Relaxed structures from a DFT study of the coincidence interface of Rh(111) with N-terminated TiN(111)

They can include metastable forms and reference structures, such as a clean host or a free molecule. Learned potentials proposed many of the starting structures, and made any amorphous part.

A slab (N52Rh65Ti39), relaxed in r2SCAN with the first 26 atoms held:
156
Lattice="10.7495 0 0 -5.3747 9.3093 0 0 0 28.3306" pbc="T T F"
Ti 4.543 0.276 21.109
Ti 7.437 0.992 21.109
Ti -0.418 1.708 21.109
Ti 2.476 2.424 21.109
Ti 5.37 3.14 21.109
Ti 8.264 3.856 21.109
Ti 0.409 4.572 21.109
Ti 3.303 5.288 21.109
Ti 6.197 6.005 21.109
Ti -1.659 6.721 21.109
Ti 1.236 7.437 21.109
Ti 4.13 8.153 21.109
Ti -3.726 8.869 21.109
N -0.005 0.037 22.331
N 2.889 0.753 22.331
N 5.783 1.469 22.331
N 8.677 2.185 22.331
N 0.822 2.901 22.331
N 3.716 3.618 22.331
N 6.61 4.334 22.331
N -1.245 5.05 22.331
N 1.649 5.766 22.331
N 4.543 6.482 22.331
N -3.312 7.198 22.331
N -0.418 7.914 22.331
N 2.476 8.63 22.331
Rh 4.129 0.405 6.442
Rh 2.795 2.718 6.442
Rh 5.465 2.717 6.442
Rh 1.448 0.405 6.454
Rh 6.805 0.395 6.454
Rh 9.502 0.4 6.451
Rh 0.099 2.731 6.485
Rh 8.152 2.727 6.487
Rh -1.245 5.05 6.511
Rh 1.442 5.04 6.487
Rh 4.135 5.04 6.454
Rh 6.824 5.045 6.485
Rh -2.58 7.382 6.487
Rh 0.09 7.373 6.485
Rh 2.783 7.372 6.451
Rh 5.479 7.377 6.451
Rh 4.13 1.947 8.62
Rh 1.471 1.967 8.616
Rh 6.789 1.954 8.622
Rh 9.505 1.962 8.618
Rh 2.794 4.246 8.622
Rh 5.476 4.239 8.616
Rh 1.428 6.594 8.618
Rh 4.135 6.579 8.574
Rh 6.83 6.593 8.618
Rh -2.569 8.95 8.622
Rh 0.067 8.944 8.616
Rh 2.764 8.935 8.574
Rh 5.49 8.945 8.574
Rh 0.101 4.273 8.667
Rh 8.159 4.272 8.667
Rh -1.246 6.604 8.667
Rh 0.149 1.195 10.731
Rh 8.122 1.167 10.718
Rh 2.809 5.794 10.718
Rh 5.469 5.77 10.731
Rh -3.916 8.188 10.718
Rh 1.396 8.184 10.731
Rh 4.13 8.153 10.674
Rh -1.24 3.5 10.843
Rh 1.468 3.517 10.846
Rh 6.821 3.467 10.846
Rh -2.59 5.82 10.843
Rh 0.094 5.829 10.843
Rh -1.274 8.165 10.846
Rh 5.457 1.146 10.865
Rh 2.773 1.197 10.865
Rh 4.159 3.496 10.865
Rh 9.5 0.58 12.704
Rh 2.628 7.281 12.704
Rh 5.636 7.288 12.704
Rh -1.245 5.05 13.037
Rh 3.961 0.407 13.087
Rh 5.547 2.571 13.087
Rh 8.205 2.675 13.096
Rh 0.194 2.791 13.064
Rh 2.88 2.862 13.087
Rh 6.829 4.933 13.064
Rh 1.461 5.113 13.096
Rh -2.653 7.362 13.096
Rh -0.009 7.425 13.064
Rh 6.842 0.274 13.157
Rh 1.325 0.434 13.157
Rh 4.222 5.132 13.157
Rh 4.13 8.153 14.366
N 0.142 0.073 15
N 2.919 0.703 14.954
N 5.812 1.52 14.954
N 8.661 2.186 15.028
N 0.774 2.865 15.016
N 3.658 3.617 14.954
N 6.602 4.393 15.016
N -1.245 5.05 15.039
N 1.657 5.751 15.028
N 4.501 6.337 15
N -3.304 7.212 15.028
N -0.363 7.891 15.016
N 2.372 8.739 15
Ti 4.13 1.947 15.865
Ti 7.002 2.723 15.937
Ti 2.021 4.046 15.937
Ti -2.009 8.38 15.937
Ti 1.259 1.195 15.998
Ti -0.84 3.383 15.958
Ti 4.914 4.809 15.998
Ti -2.891 5.532 15.958
Ti -0.004 6.234 15.958
Ti 0.841 9.145 15.998
Ti 9.075 0.611 16.081
Ti 2.814 6.897 16.081
Ti 5.875 7.641 16.081
N 4.541 0.28 17.309
N 7.439 1.014 17.342
N -0.416 1.718 17.345
N 2.48 2.423 17.309
N 5.367 3.137 17.309
N 8.262 3.867 17.335
N 0.4 4.565 17.335
N 3.283 5.279 17.342
N 6.204 5.998 17.345
N -1.648 6.717 17.335
N 1.226 7.434 17.345
N -3.708 8.856 17.342
N 4.13 8.153 17.38
Ti 2.895 0.753 18.527
Ti 5.78 1.475 18.527
Ti 0.811 2.895 18.543
Ti 3.713 3.612 18.527
Ti 6.61 4.347 18.543
Ti -1.245 5.05 18.542
Ti -0.407 7.908 18.543
Ti -0.016 0.032 18.566
Ti 8.663 2.198 18.557
Ti 1.645 5.747 18.557
Ti 4.544 6.494 18.566
Ti -3.294 7.204 18.557
Ti 2.486 8.623 18.566
N 9.091 0.518 19.732
N 1.241 1.231 19.717
N 4.13 1.947 19.705
N 7.019 2.666 19.716
N -0.83 3.381 19.719
N 2.062 4.09 19.716
N 4.954 4.806 19.717
N -2.898 5.524 19.719
N -0.008 6.244 19.719
N 2.886 6.958 19.732
N 5.786 7.674 19.732
N -2.067 8.394 19.716
N 0.819 9.112 19.717

A slab (N52Rh62Ti39), relaxed in r2SCAN with the first 26 atoms held:
153
Lattice="10.7495 0 0 -5.3747 9.3093 0 0 0 28.3306" pbc="T T F"
Ti 4.548 0.239 21.109
Ti 7.442 0.955 21.109
Ti -0.413 1.671 21.109
Ti 2.481 2.387 21.109
Ti 5.375 3.103 21.109
Ti 8.269 3.819 21.109
Ti 0.413 4.535 21.109
Ti 3.308 5.251 21.109
Ti 6.202 5.968 21.109
Ti -1.654 6.684 21.109
Ti 1.24 7.4 21.109
Ti 4.134 8.116 21.109
Ti -3.721 8.832 21.109
N 0 0 22.331
N 2.894 0.716 22.331
N 5.788 1.432 22.331
N 8.682 2.148 22.331
N 0.827 2.864 22.331
N 3.721 3.58 22.331
N 6.615 4.297 22.331
N -1.24 5.013 22.331
N 1.654 5.729 22.331
N 4.548 6.445 22.331
N -3.308 7.161 22.331
N -0.413 7.877 22.331
N 2.481 8.593 22.331
Rh 0.699 0.559 6.696
Rh 3.386 0.564 6.716
Rh 6.083 0.554 6.7
Rh 8.768 0.553 6.7
Rh -0.647 2.883 6.702
Rh 2.029 2.884 6.715
Rh 4.738 2.869 6.712
Rh 7.418 2.874 6.697
Rh -1.986 5.2 6.706
Rh 0.695 5.212 6.706
Rh 3.39 5.216 6.721
Rh 6.078 5.195 6.701
Rh -3.338 7.528 6.712
Rh -0.63 7.531 6.713
Rh 2.056 7.534 6.695
Rh 4.74 7.536 6.694
Rh 6.074 6.744 8.846
Rh -1.985 6.755 8.846
Rh 0.715 6.763 8.848
Rh -3.333 9.088 8.848
Rh -0.64 9.088 8.848
Rh 0.696 2.108 8.853
Rh 3.383 2.114 8.856
Rh 6.075 2.101 8.861
Rh 8.762 2.096 8.861
Rh -0.638 4.429 8.869
Rh 2.047 4.438 8.869
Rh 4.726 4.427 8.86
Rh 7.42 4.419 8.857
Rh 3.397 6.752 8.858
Rh 2.055 9.087 8.853
Rh 4.731 9.082 8.852
Rh -0.654 1.312 11.025
Rh 2.009 1.331 11.018
Rh 4.701 1.338 11.023
Rh 7.44 1.31 11.042
Rh -1.974 3.632 11.035
Rh 6.079 3.61 11.045
Rh 4.74 5.944 11.045
Rh -3.316 5.955 11.015
Rh -0.611 6.005 11.019
Rh 2.083 6.013 11.049
Rh -4.678 8.277 11.015
Rh -1.99 8.309 11.007
Rh 0.723 8.332 11.016
Rh 3.423 8.313 11.035
Rh 0.679 3.67 11.053
Rh 3.362 3.663 11.054
Rh 0.598 0.456 13.168
Rh 3.291 0.564 13.174
Rh 5.999 0.648 13.194
Rh 7.465 2.795 13.215
Rh 1.948 2.907 13.215
Rh 4.589 2.956 13.22
Rh 6.167 5.087 13.215
Rh -1.868 5.203 13.184
Rh 0.853 5.343 13.193
Rh 4.744 7.353 13.201
Rh -3.318 7.469 13.166
Rh -0.605 7.6 13.168
Rh 2.122 7.755 13.2
Rh -0.651 2.829 13.285
N 8.678 2.182 14.907
N -0.017 0.03 15.022
N 5.82 1.416 15.041
N 0.797 2.848 14.962
N 3.735 3.554 14.982
N 6.624 4.309 15.032
N 1.626 5.713 15.014
N 4.543 6.475 15.005
N 2.476 8.591 15.006
N 2.917 0.705 15.111
N -1.278 5.011 15.077
N -3.318 7.191 15.12
N -0.429 7.858 15.118
Ti 9.066 0.502 15.945
Ti 2.085 4.038 15.925
Ti 4.946 4.798 15.922
Ti 2.866 6.905 15.935
Ti 1.249 1.195 15.993
Ti 4.18 1.913 15.983
Ti 7.052 2.644 16.014
Ti -0.837 3.337 16.025
Ti -2.917 5.509 16.01
Ti -0.015 6.168 15.998
Ti 5.752 7.679 15.986
Ti -2.063 8.356 16.029
Ti 0.836 9.055 15.991
N 7.449 0.957 17.326
N -0.424 1.678 17.323
N 2.471 2.394 17.329
N 5.374 3.1 17.325
N 8.265 3.82 17.342
N 0.409 4.533 17.334
N 3.304 5.249 17.308
N 6.188 5.968 17.347
N 1.244 7.396 17.344
N 4.13 8.122 17.325
N 4.553 0.24 17.366
N -1.659 6.682 17.376
N -3.733 8.838 17.361
Ti -0.008 0.022 18.542
Ti 0.818 2.877 18.542
Ti 3.718 3.579 18.525
Ti 6.599 4.291 18.549
Ti 1.648 5.722 18.538
Ti 4.543 6.446 18.532
Ti 2.494 8.591 18.535
Ti 2.889 0.729 18.558
Ti 5.792 1.422 18.553
Ti 8.678 2.144 18.55
Ti -1.262 5.011 18.56
Ti -3.324 7.17 18.564
Ti -0.411 7.873 18.567
N 9.092 0.477 19.721
N 1.238 1.196 19.721
N 4.133 1.915 19.72
N 7.025 2.628 19.721
N -0.827 3.341 19.722
N 2.069 4.059 19.713
N 4.955 4.776 19.713
N -2.9 5.49 19.725
N 0.003 6.205 19.722
N 2.892 6.92 19.711
N 5.78 7.636 19.718
N -2.071 8.356 19.727
N 0.826 9.071 19.722

A slab (N52Rh63Ti39), relaxed in r2SCAN with the first 26 atoms held:
154
Lattice="10.7495 0 0 -5.3747 9.3093 0 0 0 28.3306" pbc="T T F"
Ti 4.533 0.237 21.109
Ti 7.427 0.953 21.109
Ti -0.428 1.669 21.109
Ti 2.466 2.385 21.109
Ti 5.36 3.101 21.109
Ti 8.254 3.817 21.109
Ti 0.398 4.533 21.109
Ti 3.293 5.249 21.109
Ti 6.187 5.965 21.109
Ti -1.669 6.682 21.109
Ti 1.225 7.398 21.109
Ti 4.119 8.114 21.109
Ti -3.736 8.83 21.109
N 2.879 0.714 22.331
N 5.773 1.43 22.331
N 8.667 2.146 22.331
N 0.812 2.862 22.331
N 3.706 3.578 22.331
N 6.6 4.295 22.331
N -1.255 5.011 22.331
N 1.639 5.727 22.331
N 4.533 6.443 22.331
N -3.322 7.159 22.331
N -0.428 7.875 22.331
N 2.466 8.591 22.331
N 5.36 9.307 22.331
Rh 1.351 0.763 6.686
Rh 4.035 0.767 6.683
Rh 6.728 0.756 6.684
Rh 9.417 0.757 6.686
Rh 0.011 3.081 6.69
Rh 2.694 3.092 6.684
Rh 5.385 3.088 6.687
Rh 8.071 3.079 6.683
Rh -1.342 5.408 6.699
Rh 1.365 5.413 6.699
Rh 4.051 5.418 6.683
Rh 6.734 5.418 6.684
Rh -2.683 7.746 6.69
Rh 2.703 7.747 6.69
Rh 5.388 7.745 6.686
Rh 0.008 7.755 6.699
Rh 1.362 2.314 8.847
Rh 4.048 2.318 8.842
Rh 6.721 2.314 8.841
Rh 9.415 2.309 8.84
Rh 0.011 4.638 8.834
Rh 2.71 4.64 8.831
Rh 5.388 4.632 8.841
Rh 8.067 4.629 8.832
Rh -1.336 6.968 8.834
Rh 1.355 6.97 8.834
Rh 4.045 6.968 8.841
Rh 6.726 6.96 8.847
Rh -5.364 9.295 8.844
Rh -2.679 9.297 8.84
Rh 0.004 9.305 8.832
Rh 2.693 9.301 8.847
Rh 0.022 1.536 11.007
Rh 5.361 1.548 11.034
Rh 8.063 1.516 11.025
Rh 2.687 1.557 11.023
Rh -1.324 3.848 11.001
Rh 6.732 3.835 11.032
Rh 1.379 3.886 11.005
Rh 4.065 3.882 11.032
Rh -2.673 6.159 11.006
Rh 0.009 6.192 10.997
Rh 2.706 6.209 11.001
Rh 5.408 6.191 11.023
Rh -4.028 8.51 11.006
Rh -1.354 8.519 11.002
Rh 1.322 8.531 11.007
Rh 4.037 8.527 11.004
Rh 1.366 0.764 13.22
Rh 3.947 0.762 13.209
Rh 6.59 0.829 13.201
Rh 9.421 0.76 13.215
Rh 8.13 3.003 13.209
Rh 0.11 3.096 13.186
Rh 2.82 3.178 13.194
Rh 6.737 5.262 13.196
Rh -1.312 5.357 13.162
Rh 1.389 5.469 13.162
Rh 4.082 5.504 13.208
Rh -2.726 7.653 13.189
Rh 5.38 7.738 13.211
Rh -0.058 7.753 13.164
Rh 2.638 7.829 13.189
N 5.36 9.307 14.911
N 2.865 0.705 14.979
N 5.797 1.407 14.987
N 8.682 2.14 14.995
N 3.68 3.568 14.993
N 6.608 4.325 14.994
N 4.537 6.456 14.986
N 0.777 2.845 15.059
N -1.261 5.038 15.115
N 1.622 5.705 15.114
N -3.318 7.196 15.052
N -0.398 7.866 15.112
N 2.501 8.568 15.052
Ti 4.146 1.896 15.921
Ti 7.008 2.65 15.921
Ti 4.928 4.753 15.927
Ti 9.102 0.482 16.019
Ti 1.223 1.171 16.019
Ti -0.861 3.35 15.998
Ti 2.037 4.01 15.986
Ti -2.937 5.526 15.987
Ti -0.011 6.204 16.027
Ti 2.884 6.898 15.997
Ti 5.76 7.648 16.019
Ti -2.062 8.363 15.995
Ti 0.863 9.074 15.984
N 4.532 0.245 17.335
N 7.43 0.95 17.326
N -0.429 1.663 17.337
N 2.464 2.383 17.326
N 5.361 3.1 17.302
N 8.248 3.811 17.339
N 3.303 5.246 17.338
N 6.189 5.968 17.328
N 4.126 8.114 17.336
N -3.738 8.833 17.335
N 0.397 4.527 17.369
N -1.671 6.686 17.367
N 1.233 7.397 17.367
Ti 2.876 0.727 18.541
Ti 5.777 1.43 18.528
Ti 8.657 2.136 18.543
Ti 3.706 3.574 18.529
Ti 6.599 4.296 18.529
Ti 4.548 6.438 18.543
Ti 0.795 2.857 18.553
Ti -1.265 5.011 18.563
Ti 1.646 5.717 18.562
Ti -3.317 7.177 18.553
Ti -0.423 7.885 18.561
Ti 2.479 8.577 18.552
Ti 5.36 9.306 18.559
N 9.08 0.477 19.723
N 1.229 1.191 19.723
N 4.124 1.909 19.711
N 7.01 2.625 19.712
N -0.844 3.34 19.723
N 2.058 4.053 19.72
N 4.947 4.767 19.712
N -2.913 5.484 19.72
N -0.014 6.204 19.726
N 2.881 6.918 19.724
N 5.773 7.634 19.724
N -2.08 8.354 19.723
N 0.812 9.074 19.719

A slab (N52Rh63Ti39), relaxed in r2SCAN with the first 26 atoms held:
154
Lattice="10.7495 0 0 -5.3747 9.3093 0 0 0 28.3306" pbc="T T F"
Ti 9.088 0.483 21.109
Ti 1.233 1.199 21.109
Ti 4.127 1.915 21.109
Ti 7.021 2.632 21.109
Ti -0.834 3.348 21.109
Ti 2.06 4.064 21.109
Ti 4.954 4.78 21.109
Ti -2.902 5.496 21.109
Ti -0.008 6.212 21.109
Ti 2.886 6.928 21.109
Ti 5.781 7.644 21.109
Ti -2.075 8.36 21.109
Ti 0.819 9.076 21.109
N 10.742 0.006 22.331
N 2.887 0.722 22.331
N 5.781 1.438 22.331
N 8.675 2.154 22.331
N 0.819 2.87 22.331
N 3.713 3.586 22.331
N 6.607 4.302 22.331
N -1.248 5.019 22.331
N 1.646 5.735 22.331
N 4.54 6.451 22.331
N -3.315 7.167 22.331
N -0.421 7.883 22.331
N 2.473 8.599 22.331
Rh 1.023 0.487 6.674
Rh 3.713 0.485 6.685
Rh 6.404 0.483 6.678
Rh 9.088 0.483 6.678
Rh -0.32 2.808 6.678
Rh 2.363 2.807 6.701
Rh 5.064 2.807 6.701
Rh 7.743 2.806 6.674
Rh -1.662 5.134 6.676
Rh 1.027 5.138 6.685
Rh 3.714 5.146 6.701
Rh 6.4 5.137 6.685
Rh -3.008 7.468 6.676
Rh -0.314 7.466 6.676
Rh 2.375 7.466 6.674
Rh 5.056 7.468 6.678
Rh 1.016 2.042 8.836
Rh 3.707 2.037 8.845
Rh 6.399 2.023 8.836
Rh 9.084 2.028 8.835
Rh -0.317 4.366 8.833
Rh 2.374 4.366 8.845
Rh 5.058 4.356 8.845
Rh 7.744 4.35 8.829
Rh -1.661 6.689 8.811
Rh 1.037 6.695 8.829
Rh 3.725 6.694 8.836
Rh 6.404 6.687 8.833
Rh -3.015 9.023 8.829
Rh -0.321 9.015 8.833
Rh 2.378 9.016 8.835
Rh 5.054 9.024 8.835
Rh 7.756 1.243 11.02
Rh -0.338 1.257 11.02
Rh 2.317 1.263 11.011
Rh 5.032 1.25 11.005
Rh 6.423 3.538 11.011
Rh -1.637 3.572 11.005
Rh 1.031 3.613 11.005
Rh 3.713 3.586 11.032
Rh -2.99 5.891 10.99
Rh -0.306 5.938 10.99
Rh 5.077 5.896 11.005
Rh 2.4 5.957 11.011
Rh -4.374 8.227 11.005
Rh -1.688 8.239 10.99
Rh 1.026 8.27 11.005
Rh 3.722 8.259 11.02
Rh 0.879 0.401 13.177
Rh 3.573 0.481 13.187
Rh 6.326 0.542 13.21
Rh 7.889 2.725 13.177
Rh -0.229 2.846 13.21
Rh 5.014 2.772 13.216
Rh 2.358 2.868 13.216
Rh 6.473 5.018 13.187
Rh -1.596 5.131 13.16
Rh 3.769 5.12 13.216
Rh 1.094 5.26 13.187
Rh -3.043 7.412 13.16
Rh 5.043 7.371 13.21
Rh -0.345 7.525 13.16
Rh 2.372 7.633 13.177
N 3.713 3.586 14.94
N 0.022 0.012 14.985
N 5.777 1.459 14.976
N 8.655 2.177 14.985
N 0.84 2.863 14.976
N 4.524 6.437 14.976
N 2.463 8.57 14.985
N 2.931 0.74 15.07
N 6.569 4.332 15.07
N -1.279 5.024 15.112
N 1.64 5.687 15.07
N -3.295 7.191 15.112
N -0.41 7.853 15.112
Ti 7.445 0.941 15.921
Ti -0.443 1.677 15.921
Ti 4.138 8.141 15.921
Ti 4.567 0.233 15.992
Ti 2.478 2.406 16.023
Ti 5.353 3.106 16.023
Ti 8.216 3.822 15.988
Ti 0.382 4.524 15.992
Ti 3.309 5.246 16.023
Ti 6.191 6.002 15.992
Ti -1.661 6.689 16.028
Ti 1.258 7.368 15.988
Ti -3.709 8.878 15.988
N 9.088 0.483 17.298
N 1.234 1.201 17.328
N 4.133 1.92 17.341
N 7.019 2.632 17.328
N -0.835 3.335 17.335
N 2.061 4.056 17.341
N 4.947 4.782 17.341
N 2.888 6.926 17.328
N 5.77 7.651 17.335
N 0.83 9.083 17.335
N -2.911 5.497 17.367
N -0.004 6.204 17.367
N -2.07 8.368 17.367
Ti 10.743 0.009 18.529
Ti 5.789 1.445 18.543
Ti 8.672 2.154 18.529
Ti 0.821 2.859 18.543
Ti 4.53 6.455 18.543
Ti 2.475 8.597 18.529
Ti 2.903 0.725 18.553
Ti 3.713 3.586 18.565
Ti 6.597 4.316 18.553
Ti -1.253 5.011 18.559
Ti 1.64 5.719 18.553
Ti -3.319 7.175 18.559
Ti -0.412 7.882 18.559
N 4.544 0.244 19.724
N 7.438 0.958 19.711
N -0.425 1.674 19.711
N 2.471 2.393 19.724
N 5.368 3.107 19.724
N 8.262 3.82 19.72
N 0.404 4.539 19.724
N 3.301 5.259 19.724
N 6.193 5.977 19.724
N -1.661 6.689 19.726
N 1.237 7.409 19.72
N 4.127 8.126 19.711
N -3.733 8.84 19.72

A slab (N52Rh64Ti39), relaxed in r2SCAN with the first 26 atoms held:
155
Lattice="10.7495 0 0 -5.3747 9.3093 0 0 0 28.3306" pbc="T T F"
Ti 4.534 0.246 21.109
Ti 7.428 0.963 21.109
Ti -0.427 1.679 21.109
Ti 2.467 2.395 21.109
Ti 5.361 3.111 21.109
Ti 8.255 3.827 21.109
Ti 0.399 4.543 21.109
Ti 3.294 5.259 21.109
Ti 6.188 5.975 21.109
Ti -1.668 6.691 21.109
Ti 1.226 7.407 21.109
Ti 4.12 8.124 21.109
Ti -3.735 8.84 21.109
N 10.736 0.008 22.331
N 2.88 0.724 22.331
N 5.774 1.44 22.331
N 8.668 2.156 22.331
N 0.813 2.872 22.331
N 3.707 3.588 22.331
N 6.601 4.304 22.331
N -1.254 5.02 22.331
N 1.64 5.737 22.331
N 4.534 6.453 22.331
N -3.321 7.169 22.331
N -0.427 7.885 22.331
N 2.467 8.601 22.331
Rh 1.637 1.079 6.668
Rh 4.322 1.086 6.67
Rh 7.013 1.083 6.671
Rh 9.701 1.076 6.67
Rh 0.293 3.403 6.67
Rh 2.981 3.406 6.672
Rh 5.673 3.41 6.671
Rh 8.358 3.407 6.671
Rh -1.049 5.74 6.672
Rh 1.64 5.737 6.667
Rh 4.334 5.737 6.67
Rh 7.02 5.739 6.67
Rh -2.392 8.067 6.668
Rh 0.292 8.07 6.67
Rh 2.987 8.064 6.672
Rh 5.674 8.063 6.668
Rh 0.293 0.306 8.826
Rh 2.985 0.309 8.826
Rh 5.668 0.314 8.82
Rh 8.354 0.309 8.829
Rh -1.053 2.627 8.82
Rh 1.64 2.632 8.823
Rh 4.332 2.636 8.829
Rh 7.015 2.633 8.829
Rh -2.392 4.955 8.829
Rh 0.294 4.958 8.81
Rh 2.987 4.96 8.81
Rh 5.679 4.959 8.82
Rh -3.733 7.285 8.826
Rh -1.049 7.289 8.823
Rh 1.639 7.291 8.81
Rh 4.329 7.289 8.823
Rh 0.311 1.837 10.998
Rh 8.356 1.826 11.006
Rh 2.985 1.871 10.997
Rh 5.644 1.875 11.006
Rh -1.027 4.158 10.987
Rh 1.648 4.187 10.983
Rh 4.34 4.216 10.987
Rh 7.043 4.199 11.006
Rh -2.38 6.504 10.997
Rh 0.294 6.504 10.983
Rh 2.977 6.518 10.983
Rh 5.681 6.536 10.998
Rh -3.735 8.84 10.975
Rh -1.073 8.837 10.998
Rh 1.606 8.835 10.987
Rh 4.315 8.834 10.997
Rh 1.64 5.737 13.146
Rh 9.653 1.042 13.237
Rh 1.711 1.074 13.193
Rh 4.317 1.144 13.237
Rh 6.893 1.087 13.188
Rh 0.371 3.348 13.174
Rh 8.415 3.302 13.188
Rh 3.056 3.475 13.17
Rh 5.736 3.512 13.188
Rh -1.027 5.641 13.17
Rh 7.073 5.714 13.237
Rh 4.343 5.832 13.174
Rh -2.434 8.006 13.193
Rh 0.205 8.03 13.174
Rh 2.89 8.094 13.17
Rh 5.642 8.13 13.193
N 2.871 0.726 14.944
N -3.315 7.175 14.944
N 5.363 9.308 14.944
N 5.759 1.391 14.967
N 8.718 2.167 14.967
N 6.566 4.342 14.967
N 0.792 2.884 15.073
N 3.657 3.555 15.077
N -1.258 5.081 15.077
N 1.64 5.737 15.125
N 4.534 6.429 15.073
N -0.407 7.897 15.073
N 2.52 8.574 15.077
Ti 7.015 2.633 15.881
Ti 9.122 0.498 16.005
Ti 1.231 1.201 16.003
Ti 4.111 1.876 16.005
Ti -0.86 3.396 15.974
Ti 2.028 4.053 16.012
Ti 4.916 4.742 15.974
Ti -2.939 5.526 16.005
Ti -0.012 6.242 16.012
Ti 2.904 6.915 16.012
Ti 5.772 7.651 16.003
Ti -2.084 8.358 16.003
Ti 0.863 9.071 15.974
N 4.527 0.246 17.33
N 7.428 0.971 17.311
N -0.424 1.673 17.33
N 2.467 2.386 17.344
N 5.368 3.107 17.311
N 8.248 3.823 17.311
N 6.191 5.981 17.33
N -1.676 6.696 17.344
N 4.128 8.128 17.344
N -3.735 8.84 17.324
N 0.395 4.544 17.368
N 3.295 5.255 17.368
N 1.229 7.411 17.368
Ti 5.778 1.446 18.526
Ti 8.661 2.156 18.526
Ti 6.604 4.298 18.526
Ti 2.87 0.725 18.55
Ti 0.796 2.859 18.552
Ti 3.703 3.582 18.555
Ti -1.258 5.027 18.555
Ti 1.64 5.737 18.571
Ti 4.553 6.445 18.552
Ti -3.316 7.177 18.55
Ti -0.43 7.906 18.552
Ti 2.474 8.601 18.555
Ti 5.365 9.308 18.55
N 9.08 0.49 19.717
N 1.226 1.201 19.725
N 4.125 1.916 19.717
N 7.015 2.633 19.709
N -0.845 3.35 19.719
N 2.056 4.064 19.725
N 4.949 4.777 19.719
N -2.911 5.494 19.717
N -0.017 6.212 19.725
N 2.88 6.933 19.725
N 5.774 7.646 19.725
N -2.081 8.362 19.725
N 0.816 9.082 19.719

A slab (N52Rh64Ti39), relaxed in r2SCAN with the first 26 atoms held:
155
Lattice="10.7495 0 0 -5.3747 9.3093 0 0 0 28.3306" pbc="T T F"
Ti 4.534 0.235 21.109
Ti 7.428 0.951 21.109
Ti -0.428 1.667 21.109
Ti 2.466 2.383 21.109
Ti 5.36 3.099 21.109
Ti 8.254 3.816 21.109
Ti 0.399 4.532 21.109
Ti 3.293 5.248 21.109
Ti 6.187 5.964 21.109
Ti -1.668 6.68 21.109
Ti 1.226 7.396 21.109
Ti 4.12 8.112 21.109
Ti -3.735 8.828 21.109
N 2.88 0.712 22.331
N 5.774 1.429 22.331
N 8.668 2.145 22.331
N 0.813 2.861 22.331
N 3.707 3.577 22.331
N 6.601 4.293 22.331
N -1.255 5.009 22.331
N 1.639 5.725 22.331
N 4.534 6.441 22.331
N -3.322 7.157 22.331
N -0.428 7.873 22.331
N 2.466 8.59 22.331
N 5.36 9.306 22.331
Rh 1.126 1.607 6.667
Rh 3.809 1.611 6.667
Rh 6.494 1.614 6.669
Rh 9.189 1.607 6.672
Rh -0.222 3.929 6.67
Rh 2.464 3.932 6.667
Rh 5.149 3.939 6.67
Rh 7.839 3.936 6.671
Rh -1.565 6.26 6.671
Rh 1.119 6.256 6.669
Rh 3.808 6.259 6.672
Rh 6.499 6.263 6.671
Rh -2.902 8.592 6.67
Rh -0.223 8.593 6.672
Rh 2.466 8.59 6.666
Rh 5.161 8.59 6.669
Rh -0.22 0.833 8.823
Rh 2.468 0.829 8.825
Rh 5.152 0.833 8.823
Rh 7.84 0.835 8.809
Rh -1.569 3.162 8.828
Rh 1.119 3.159 8.825
Rh 3.812 3.162 8.825
Rh 6.494 3.167 8.82
Rh -2.908 5.486 8.828
Rh -0.226 5.48 8.82
Rh 2.466 5.485 8.823
Rh 5.159 5.489 8.828
Rh -4.244 7.812 8.82
Rh -1.565 7.808 8.828
Rh 1.121 7.811 8.809
Rh 3.813 7.813 8.809
Rh 3.821 0.048 10.997
Rh 6.495 0.048 10.982
Rh 1.133 0.079 10.998
Rh 9.179 0.062 10.982
Rh -0.234 2.378 10.997
Rh 2.466 2.383 10.974
Rh 5.128 2.381 10.998
Rh 7.807 2.379 10.987
Rh -1.567 4.679 11.006
Rh 1.138 4.69 10.998
Rh 3.812 4.724 10.997
Rh 6.471 4.728 11.006
Rh -0.201 7.011 10.987
Rh 2.474 7.04 10.982
Rh -2.88 7.052 11.006
Rh 5.167 7.069 10.987
Rh 2.466 8.59 13.146
Rh 3.768 1.55 13.193
Rh 6.407 1.574 13.174
Rh 9.091 1.637 13.17
Rh 1.094 1.673 13.193
Rh -0.269 3.895 13.237
Rh 2.537 3.927 13.193
Rh 7.719 3.94 13.188
Rh 5.143 3.997 13.237
Rh -1.508 6.154 13.188
Rh 1.197 6.201 13.174
Rh 3.883 6.328 13.17
Rh 6.563 6.365 13.188
Rh -0.2 8.494 13.17
Rh -2.85 8.568 13.237
Rh 5.17 8.685 13.174
N 2.886 0.719 14.944
N 0.815 2.852 14.944
N 3.698 3.579 14.944
N 6.585 4.244 14.967
N -1.205 5.02 14.967
N -3.357 7.195 14.967
N 5.794 1.441 15.073
N 8.722 2.118 15.077
N 1.618 5.737 15.073
N 4.483 6.408 15.077
N -0.431 7.933 15.077
N 2.466 8.59 15.125
N 5.361 9.282 15.073
Ti -2.908 5.486 15.88
Ti 9.105 0.459 16.012
Ti 1.224 1.194 16.002
Ti 4.117 1.902 16.002
Ti 7.064 2.615 15.974
Ti -0.801 3.351 16.005
Ti 2.058 4.054 16.002
Ti 4.938 4.729 16.005
Ti -0.033 6.249 15.974
Ti 2.855 6.906 16.012
Ti 5.743 7.595 15.974
Ti -2.113 8.379 16.005
Ti 0.814 9.095 16.012
N 4.526 0.24 17.343
N -0.42 1.672 17.343
N 2.466 2.383 17.324
N 5.354 3.099 17.329
N 8.254 3.824 17.311
N 0.403 4.526 17.329
N 3.293 5.239 17.343
N 6.194 5.96 17.311
N -1.675 6.676 17.311
N -3.733 8.834 17.329
N 7.43 0.955 17.368
N 1.222 7.397 17.368
N 4.122 8.108 17.368
Ti 2.886 0.721 18.55
Ti 0.817 2.852 18.55
Ti 3.697 3.578 18.55
Ti 6.605 4.299 18.526
Ti -1.262 5.009 18.526
Ti -3.319 7.151 18.526
Ti 5.771 1.449 18.552
Ti 8.676 2.144 18.555
Ti 1.623 5.712 18.552
Ti 4.529 6.435 18.555
Ti -0.431 7.88 18.555
Ti 2.466 8.59 18.571
Ti 5.38 9.298 18.552
N 9.081 0.477 19.725
N 1.226 1.19 19.725
N 4.12 1.906 19.725
N 7.017 2.626 19.718
N -0.843 3.343 19.717
N 2.053 4.054 19.725
N 4.951 4.769 19.717
N -2.908 5.486 19.709
N -0.019 6.203 19.718
N 2.883 6.917 19.725
N 5.775 7.63 19.718
N -2.085 8.348 19.717
N 0.81 9.065 19.725
